Relaxed structures from a DFT study of thiophene adsorbed on bare Cu(111)

They can include metastable forms and reference structures, such as a clean host or a free molecule. Learned potentials proposed many of the starting structures, and made any amorphous part.

A slab (C4Cu64H4S), relaxed in r2SCAN+rVV10 with the first 32 atoms held:
73
Lattice="10.07 0 0 -5.035 8.7209 0 0 0 27" pbc="T T F"
Cu 0 1.454 5
Cu 2.518 1.454 5
Cu 5.035 1.454 5
Cu 7.553 1.454 5
Cu -1.259 3.634 5
Cu 1.259 3.634 5
Cu 3.776 3.634 5
Cu 6.294 3.634 5
Cu -2.518 5.814 5
Cu 0 5.814 5
Cu 2.518 5.814 5
Cu 5.035 5.814 5
Cu -3.776 7.994 5
Cu -1.259 7.994 5
Cu 1.259 7.994 5
Cu 3.776 7.994 5
Cu 1.259 0.727 7.056
Cu 3.776 0.727 7.056
Cu 6.294 0.727 7.056
Cu 8.811 0.727 7.056
Cu 0 2.907 7.056
Cu 2.518 2.907 7.056
Cu 5.035 2.907 7.056
Cu 7.553 2.907 7.056
Cu -1.259 5.087 7.056
Cu 1.259 5.087 7.056
Cu 3.776 5.087 7.056
Cu 6.294 5.087 7.056
Cu -2.518 7.267 7.056
Cu 0 7.267 7.056
Cu 2.518 7.267 7.056
Cu 5.035 7.267 7.056
Cu 2.483 0.019 9.088
Cu 4.997 0.018 9.085
Cu 7.51 0.017 9.083
Cu 10.032 0.023 9.094
Cu 1.221 2.203 9.097
Cu 3.736 2.213 9.11
Cu 6.257 2.206 9.095
Cu 8.776 2.201 9.092
Cu -0.036 4.386 9.085
Cu 2.491 4.376 9.11
Cu 7.51 4.377 9.1
Cu -1.297 6.562 9.091
Cu 1.217 6.563 9.083
Cu 3.743 6.559 9.099
Cu 6.25 6.561 9.101
Cu 4.995 4.382 9.153
Cu -0.049 1.482 11.135
Cu 2.459 1.469 11.121
Cu 4.989 1.454 11.095
Cu 7.518 1.464 11.112
Cu -1.288 3.657 11.114
Cu 1.192 3.661 11.121
Cu -2.555 5.848 11.109
Cu -0.051 5.843 11.127
Cu 2.445 5.859 11.097
Cu -3.821 8.04 11.115
Cu -1.307 8.019 11.128
Cu 1.208 8.021 11.127
Cu 3.72 8.041 11.115
Cu 6.285 3.633 11.155
Cu 3.707 3.65 11.205
Cu 4.981 5.886 11.159
S 4.022 3.842 13.598
H 5.901 2.273 13.741
C 5.67 3.328 13.725
C 4.477 5.507 13.723
H 3.712 6.27 13.744
C 6.517 4.397 13.882
C 5.834 5.644 13.881
H 7.588 4.293 13.995
H -3.747 6.603 13.995

A slab (C4Cu64H4S), relaxed in r2SCAN+rVV10 with the first 32 atoms held:
73
Lattice="10.07 0 0 -5.035 8.7209 0 0 0 27" pbc="T T F"
Cu 0 1.454 5
Cu 2.518 1.454 5
Cu 5.035 1.454 5
Cu 7.553 1.454 5
Cu -1.259 3.634 5
Cu 1.259 3.634 5
Cu 3.776 3.634 5
Cu 6.294 3.634 5
Cu -2.518 5.814 5
Cu 0 5.814 5
Cu 2.518 5.814 5
Cu 5.035 5.814 5
Cu -3.776 7.994 5
Cu -1.259 7.994 5
Cu 1.259 7.994 5
Cu 3.776 7.994 5
Cu 1.259 0.727 7.056
Cu 3.776 0.727 7.056
Cu 6.294 0.727 7.056
Cu 8.811 0.727 7.056
Cu 0 2.907 7.056
Cu 2.518 2.907 7.056
Cu 5.035 2.907 7.056
Cu 7.553 2.907 7.056
Cu -1.259 5.087 7.056
Cu 1.259 5.087 7.056
Cu 3.776 5.087 7.056
Cu 6.294 5.087 7.056
Cu -2.518 7.267 7.056
Cu 0 7.267 7.056
Cu 2.518 7.267 7.056
Cu 5.035 7.267 7.056
Cu 2.475 0.022 9.084
Cu 5 0.02 9.096
Cu 7.509 0.021 9.1
Cu 10.031 0.022 9.091
Cu 1.22 2.199 9.085
Cu 3.733 2.199 9.084
Cu 6.256 2.204 9.094
Cu 8.776 2.2 9.088
Cu -0.041 4.393 9.11
Cu 2.479 4.388 9.097
Cu 4.999 4.382 9.092
Cu 7.514 4.383 9.097
Cu -1.286 6.556 9.11
Cu 3.733 6.558 9.101
Cu 6.257 6.566 9.085
Cu 1.218 6.563 9.152
Cu -0.049 1.479 11.129
Cu 2.466 1.481 11.127
Cu 4.976 1.504 11.114
Cu 7.507 1.5 11.116
Cu -1.318 3.649 11.12
Cu 1.213 3.634 11.096
Cu 3.739 3.65 11.114
Cu 6.243 3.663 11.135
Cu -2.584 5.842 11.121
Cu 5.004 5.839 11.116
Cu -3.828 8.023 11.127
Cu -1.331 8.039 11.096
Cu 3.737 8.03 11.11
Cu -0.067 5.827 11.206
Cu 2.503 5.821 11.158
Cu 1.202 8.072 11.151
S 0.261 5.971 13.603
C 1.95 5.607 13.732
C 0.561 7.668 13.74
H -0.27 8.358 13.747
H 2.275 4.578 13.752
C 2.693 6.749 13.9
C 1.899 7.929 13.899
H 7.333 0.207 14.015
H 3.769 6.744 14.015

A slab (C4Cu64H4S), relaxed in r2SCAN+rVV10 with the first 32 atoms held:
73
Lattice="10.07 0 0 -5.035 8.7209 0 0 0 27" pbc="T T F"
Cu 0 1.454 5
Cu 2.518 1.454 5
Cu 5.035 1.454 5
Cu 7.553 1.454 5
Cu -1.259 3.634 5
Cu 1.259 3.634 5
Cu 3.776 3.634 5
Cu 6.294 3.634 5
Cu -2.518 5.814 5
Cu 0 5.814 5
Cu 2.518 5.814 5
Cu 5.035 5.814 5
Cu -3.776 7.994 5
Cu -1.259 7.994 5
Cu 1.259 7.994 5
Cu 3.776 7.994 5
Cu 1.259 0.727 7.056
Cu 3.776 0.727 7.056
Cu 6.294 0.727 7.056
Cu 8.811 0.727 7.056
Cu 0 2.907 7.056
Cu 2.518 2.907 7.056
Cu 5.035 2.907 7.056
Cu 7.553 2.907 7.056
Cu -1.259 5.087 7.056
Cu 1.259 5.087 7.056
Cu 3.776 5.087 7.056
Cu 6.294 5.087 7.056
Cu -2.518 7.267 7.056
Cu 0 7.267 7.056
Cu 2.518 7.267 7.056
Cu 5.035 7.267 7.056
Cu 2.475 0.022 9.083
Cu 5.002 0.018 9.099
Cu 7.509 0.02 9.102
Cu 10.032 0.022 9.091
Cu 1.22 2.199 9.085
Cu 3.734 2.197 9.084
Cu 6.256 2.204 9.094
Cu 8.777 2.2 9.088
Cu -0.04 4.394 9.111
Cu 2.481 4.386 9.095
Cu 5 4.381 9.092
Cu 7.515 4.383 9.097
Cu -1.286 6.556 9.11
Cu 3.733 6.558 9.1
Cu 6.258 6.566 9.085
Cu 1.219 6.562 9.153
Cu -0.048 1.479 11.128
Cu 2.466 1.481 11.127
Cu 4.979 1.5 11.116
Cu 7.508 1.5 11.116
Cu -1.317 3.65 11.121
Cu 1.213 3.635 11.096
Cu 3.742 3.644 11.113
Cu 6.245 3.662 11.135
Cu -2.584 5.841 11.12
Cu 5.006 5.837 11.114
Cu -3.828 8.023 11.127
Cu -1.331 8.04 11.097
Cu 3.739 8.028 11.109
Cu -0.07 5.832 11.205
Cu 2.509 5.813 11.153
Cu 1.206 8.065 11.16
S 0.237 6.04 13.599
H 2.081 4.431 13.745
C 1.873 5.491 13.73
C 0.727 7.696 13.719
H -0.021 8.475 13.741
C 2.742 6.542 13.884
C 2.086 7.804 13.879
H 7.631 0.031 13.992
H 3.811 6.415 13.998

A slab (C4Cu64H4S), relaxed in rev-vdW-DF2 with the first 32 atoms held:
73
Lattice="10.204 0 0 -5.102 8.8369 0 0 0 27.3591" pbc="T T F"
Cu 0 1.473 5.066
Cu 2.551 1.473 5.066
Cu 5.102 1.473 5.066
Cu 7.653 1.473 5.066
Cu -1.276 3.682 5.066
Cu 1.276 3.682 5.066
Cu 3.826 3.682 5.066
Cu 6.378 3.682 5.066
Cu -2.551 5.891 5.066
Cu 0 5.891 5.066
Cu 2.551 5.891 5.066
Cu 5.102 5.891 5.066
Cu -3.826 8.1 5.066
Cu -1.276 8.1 5.066
Cu 1.276 8.1 5.066
Cu 3.826 8.1 5.066
Cu 1.276 0.737 7.15
Cu 3.826 0.737 7.15
Cu 6.378 0.737 7.15
Cu 8.928 0.737 7.15
Cu 0 2.946 7.15
Cu 2.551 2.946 7.15
Cu 5.102 2.946 7.15
Cu 7.653 2.946 7.15
Cu -1.276 5.155 7.15
Cu 1.276 5.155 7.15
Cu 3.826 5.155 7.15
Cu 6.378 5.155 7.15
Cu -2.551 7.364 7.15
Cu 0 7.364 7.15
Cu 2.552 7.364 7.15
Cu 5.102 7.364 7.15
Cu 2.518 0.019 9.209
Cu 5.066 0.017 9.205
Cu 7.614 0.019 9.206
Cu 10.169 0.023 9.214
Cu 1.24 2.231 9.215
Cu 3.789 2.242 9.231
Cu 6.343 2.233 9.212
Cu 8.895 2.23 9.213
Cu -0.034 4.442 9.207
Cu 2.527 4.432 9.231
Cu 7.615 4.437 9.216
Cu -1.311 6.648 9.212
Cu 1.235 6.649 9.204
Cu 3.792 6.649 9.21
Cu 6.341 6.649 9.214
Cu 5.061 4.437 9.255
Cu 5.063 1.475 11.246
Cu 2.49 5.933 11.246
Cu -0.045 1.5 11.283
Cu 2.499 1.488 11.268
Cu 7.617 1.49 11.267
Cu -1.309 3.707 11.271
Cu 1.217 3.708 11.27
Cu 6.362 3.695 11.284
Cu -2.59 5.922 11.264
Cu -0.046 5.918 11.277
Cu 5.055 5.957 11.273
Cu -3.868 8.138 11.271
Cu -1.319 8.123 11.279
Cu 1.23 8.126 11.277
Cu 3.776 8.143 11.267
Cu 3.775 3.7 11.359
S 4.057 3.826 13.838
H 6.084 2.435 14.014
C 5.745 3.468 14.045
H 3.498 6.214 14.034
C 4.336 5.523 14.067
C 6.469 4.608 14.298
C 5.664 5.785 14.307
H -2.657 4.606 14.459
H 6.052 6.789 14.474

A slab (C4Cu64H4S), relaxed in vdW-DF2 with the first 32 atoms held:
73
Lattice="10.6168 0 0 -5.3084 9.1944 0 0 0 28.4661" pbc="T T F"
Cu 0 1.533 5.271
Cu 2.655 1.533 5.271
Cu 5.308 1.533 5.271
Cu 7.963 1.533 5.271
Cu -1.327 3.831 5.271
Cu 1.327 3.831 5.271
Cu 3.981 3.831 5.271
Cu 6.636 3.831 5.271
Cu -2.655 6.13 5.271
Cu 0 6.13 5.271
Cu 2.655 6.13 5.271
Cu 5.308 6.13 5.271
Cu -3.981 8.428 5.271
Cu -1.327 8.428 5.271
Cu 1.327 8.428 5.271
Cu 3.981 8.428 5.271
Cu 1.327 0.766 7.439
Cu 3.981 0.766 7.439
Cu 6.636 0.766 7.439
Cu 9.289 0.766 7.439
Cu 0 3.065 7.439
Cu 2.655 3.065 7.439
Cu 5.308 3.065 7.439
Cu 7.963 3.065 7.439
Cu -1.327 5.363 7.439
Cu 1.327 5.363 7.439
Cu 3.981 5.363 7.439
Cu 6.636 5.363 7.439
Cu -2.655 7.662 7.439
Cu 0 7.662 7.439
Cu 2.655 7.662 7.439
Cu 5.308 7.662 7.439
Cu 2.632 0.014 9.586
Cu 5.285 0.012 9.585
Cu 7.938 0.013 9.584
Cu 10.593 0.015 9.588
Cu 1.303 2.312 9.589
Cu 3.957 2.314 9.591
Cu 6.613 2.311 9.585
Cu 9.267 2.312 9.587
Cu -0.023 4.613 9.584
Cu 2.631 4.61 9.59
Cu 5.284 4.611 9.6
Cu 7.94 4.61 9.586
Cu -1.349 6.911 9.586
Cu 1.302 6.911 9.584
Cu 3.958 6.91 9.586
Cu 6.612 6.911 9.587
Cu -0.024 1.547 11.747
Cu 2.629 1.544 11.741
Cu 5.286 1.54 11.731
Cu 7.943 1.541 11.74
Cu -1.345 3.844 11.74
Cu 1.298 3.846 11.741
Cu 6.624 3.837 11.732
Cu -2.673 6.146 11.731
Cu -0.024 6.144 11.746
Cu 2.624 6.15 11.731
Cu 5.284 6.155 11.735
Cu -4.004 8.447 11.739
Cu -1.35 8.442 11.746
Cu 1.303 8.443 11.746
Cu 3.956 8.446 11.742
Cu 3.95 3.844 11.751
H 5.904 2.349 15.142
C 5.802 3.422 15.15
S 4.218 4.147 15.129
C 4.902 5.751 15.145
H 4.255 6.613 15.139
H 7.846 4.138 15.183
C 6.792 4.376 15.169
C 6.275 5.711 15.168
H -3.723 6.597 15.181
